Relaxed surfaces of HgZnBe2Te4 (I-4)

Miller indices refer to the conventional cell with roughly a = 6.0 Å, c = 11.7 Å. A slab's termination, or an adsorbate's site, needn't be the most stable one. Unless it was free, the lattice is the bulk crystal's, which may come from another functional.

A (110) slab (6 Be, 3 Hg, 12 Te and 3 Zn atoms), relaxed in r2SCAN+rVV10 with the first 8 atoms held:
24
Lattice="7.2389 0 0 -2.2702 6.8737 0 0 0 25.1914" pbc="T T F"
Te 0.132 2.789 11.371
Hg 0 0 11.483
Be 2.484 3.437 11.483
Te 2.362 5.874 11.595
Te 3.656 2.451 13.386
Be 3.619 0 13.603
Zn -1.135 3.437 13.603
Te -0.967 6.07 13.821
Te 2.54 6.301 6.993
Te -0.291 2.498 7.222
Hg 2.122 3.691 7.701
Be 6.886 0.201 7.787
Te -1.075 5.889 9.122
Be 6.107 3.422 9.326
Zn 1.402 6.857 9.31
Te 3.807 2.609 9.613
Te 2.638 6.174 15.561
Te -0.075 2.447 15.812
Hg 2.604 3.365 15.844
Be -2.256 6.862 15.789
Zn 3.296 0.265 17.347
Be 5.751 3.619 17.335
Te -1.254 5.969 17.842
Te 3.792 2.637 18.282

A (100) slab (8 Be, 4 Hg, 16 Te and 4 Zn atoms), relaxed in r2SCAN+rVV10:
32
Lattice="5.9973 0 0 0 11.7333 0 0 0 26.1064" pbc="T T F"
Te 5.01 10.772 7.244
Te 1.073 0.991 7.421
Hg 1.573 7.196 7.732
Be 3.089 11.668 8.63
Zn 5.911 8.979 8.965
Be 0.213 2.423 9.165
Te 1.33 4.361 9.933
Te 4.21 1.563 10.006
Te 4.429 7.215 10.102
Te 1.916 10.148 10.115
Be 5.956 5.796 11.409
Be 3.141 8.641 11.592
Hg 0.017 11.702 11.575
Zn 2.801 3.059 11.668
Te 1.433 7.328 12.749
Te 4.702 4.307 12.95
Te 4.294 10.173 13.156
Te 1.565 1.461 13.358
Zn 0.197 8.925 14.439
Be 5.855 2.775 14.514
Hg 2.982 5.835 14.531
Be 3.04 11.663 14.697
Te 4.567 1.348 16.005
Te 1.082 4.282 15.991
Te 4.786 7.429 16.101
Te 1.668 10.227 16.173
Be 2.785 8.29 16.941
Zn 3.085 3.112 17.141
Be 5.907 5.801 17.476
Hg 1.426 1.33 18.374
Te 1.926 6.858 18.686
Te 3.986 4.905 18.862

A (102) slab (10 Be, 5 Hg, 20 Te and 5 Zn atoms), relaxed in r2SCAN+rVV10 with the first 8 atoms held:
40
Lattice="5.9973 0 0 0 16.7792 0 0 0 22.9734" pbc="T T F"
Te 4.731 2.016 11.349
Te 4.424 14.798 11.324
Be 0 4.102 11.444
Zn 0 8.297 11.444
Hg 0 12.492 11.444
Be 0 16.687 11.444
Te 4.265 10.299 11.452
Te 4.572 6.075 11.65
Te 4.753 6.315 6.911
Te 4.28 2.415 6.99
Te 4.19 14.533 7.123
Te 4.346 10.279 7.287
Hg 5.55 0.086 7.69
Be 5.58 4.258 7.75
Be 5.624 8.344 7.776
Zn 5.578 12.478 7.838
Hg 3.13 6.242 9.208
Zn 3.029 2.051 9.287
Te 1.447 8.51 9.267
Be 2.997 10.42 9.317
Te 1.748 12.53 9.25
Be 3.04 14.626 9.266
Te 1.306 4.085 9.383
Te 1.602 16.612 9.53
Te 1.469 4.224 13.41
Te 1.748 8.267 13.462
Te 1.309 16.573 13.504
Be 3.008 6.155 13.591
Be 3.021 10.36 13.604
Zn 3.022 14.56 13.579
Hg 3.14 1.957 13.702
Te 1.58 12.35 13.736
Be 5.598 12.504 15.038
Zn 5.556 3.957 15.139
Be 5.614 16.564 15.149
Hg 5.569 8.202 15.163
Te 4.31 10.602 15.662
Te 4.549 14.532 15.725
Te 4.079 5.975 15.777
Te 4.637 1.738 16.073

A (001) slab (6 Be, 3 Hg, 12 Te and 3 Zn atoms), relaxed in r2SCAN+rVV10 with the first 14 atoms held:
24
Lattice="5.9973 0 0 0 5.9973 0 0 0 31.8599" pbc="T T F"
Te 4.572 1.266 11.47
Te 1.425 4.731 11.47
Be 0 0 12.997
Hg 2.999 2.999 12.997
Te 1.266 1.425 14.524
Te 4.731 4.572 14.524
Zn 2.999 0 15.93
Be 0 2.999 15.93
Te 4.424 1.732 17.336
Te 1.573 4.265 17.336
Hg 0 0 18.863
Be 2.999 2.999 18.863
Te 1.732 1.573 20.39
Te 4.265 4.424 20.39
Hg 0 0 8.165
Te 1.909 1.714 8.563
Te 4.088 4.283 8.563
Be 2.999 0 10.048
Zn 0 2.999 10.023
Be 2.999 0 21.814
Zn 0 2.999 21.825
Te 4.345 1.482 23.337
Te 1.653 4.515 23.337
Be 0 0 23.395
